Relaxed crystal structures

La2(SO4)3 (R-3c), relaxed in r2SCAN:
{"group": "R-3c", "cell": {"a": 9.681, "c": 24.652}, "sites": [["La", "12c", 0, 0, 0.1412], ["S", "18e", 0.2809, 0, 0.25], ["O", "36f", 0.0351, 0.2266, 0.9091], ["O", "36f", 0.0233, 0.2053, 0.2016]]}

LaAuO3 (Pbcm), relaxed in PBEsol:
{"group": "Pbcm", "cell": {"a": 4.012, "b": 13.014, "c": 5.668}, "sites": [["La", "4d", 0.2363, 0.0813, 0.25], ["Au", "4d", 0.4297, 0.8297, 0.25], ["O", "4c", 0.3272, 0.25, 0], ["O", "8e", 0.243, 0.5793, 0.5051]]}

La2Au2O5(OH) (P1), relaxed in r2SCAN:
{"group": "P1", "cell": {"a": 4.038, "b": 13.722, "c": 5.813, "alpha": 84.2, "beta": 91.77, "gamma": 92.92}, "sites": [["La", "1a", 0.235, 0.0818, 0.25], ["La", "1a", 0.7325, 0.9358, 0.7969], ["La", "1a", 0.8293, 0.5625, 0.1367], ["La", "1a", 0.2697, 0.4055, 0.6776], ["Au", "1a", 0.4486, 0.8117, 0.2001], ["Au", "1a", 0.5768, 0.1703, 0.7293], ["Au", "1a", 0.5976, 0.3199, 0.1944], ["Au", "1a", 0.5266, 0.6427, 0.6114], ["O", "1a", 0.3462, 0.2424, -0.0399], ["O", "1a", 0.3466, 0.2452, 0.4588], ["O", "1a", 0.7498, 0.71, 0.3382], ["O", "1a", 0.7915, 0.7328, 0.815], ["O", "1a", 0.3031, 0.5539, 0.4046], ["O", "1a", 0.7961, 0.4054, -0.0671], ["O", "1a", 0.75, 0.0843, 0.9972], ["O", "1a", 0.2034, 0.9295, 0.5523], ["O", "1a", 0.7911, 0.4073, 0.4177], ["O", "1a", 0.3127, 0.5646, 0.8852], ["O", "1a", 0.2168, 0.9302, 0.0481], ["O", "1a", 0.7509, 0.0839, 0.5094], ["H", "1a", 0.1738, 0.8799, 0.444], ["H", "1a", 1.0075, 0.7353, 0.7454]]}

La4Au4O11(OH) (P1), relaxed in r2SCAN:
{"group": "P1", "cell": {"a": 4.06, "b": 13.046, "c": 5.791, "alpha": 88.52, "beta": 91.47, "gamma": 92.64}, "sites": [["La", "1a", 0.235, 0.0818, 0.25], ["La", "1a", 0.7362, 0.9243, 0.7835], ["La", "1a", 0.8287, 0.5825, 0.2238], ["La", "1a", 0.2726, 0.4185, 0.733], ["Au", "1a", 0.4731, 0.8256, 0.2329], ["Au", "1a", 0.58, 0.1708, 0.7453], ["Au", "1a", 0.6006, 0.3282, 0.2375], ["Au", "1a", 0.5109, 0.6665, 0.7216], ["O", "1a", 0.3512, 0.2482, 0.9877], ["O", "1a", 0.3493, 0.2483, 0.4872], ["O", "1a", 0.757, 0.7496, 0.4784], ["O", "1a", 0.7433, 0.748, 0.9687], ["O", "1a", 0.3137, 0.5772, 0.4752], ["O", "1a", 0.7989, 0.4185, 0.9936], ["O", "1a", 0.7573, 0.0846, 1.0023], ["O", "1a", 0.2092, 0.9059, 0.5159], ["O", "1a", 0.792, 0.4185, 0.4795], ["O", "1a", 0.3022, 0.5765, 0.9642], ["O", "1a", 0.2383, 0.9286, 0.0139], ["O", "1a", 0.7481, 0.077, 0.511], ["H", "1a", 0.0696, 0.8417, 0.4973]]}
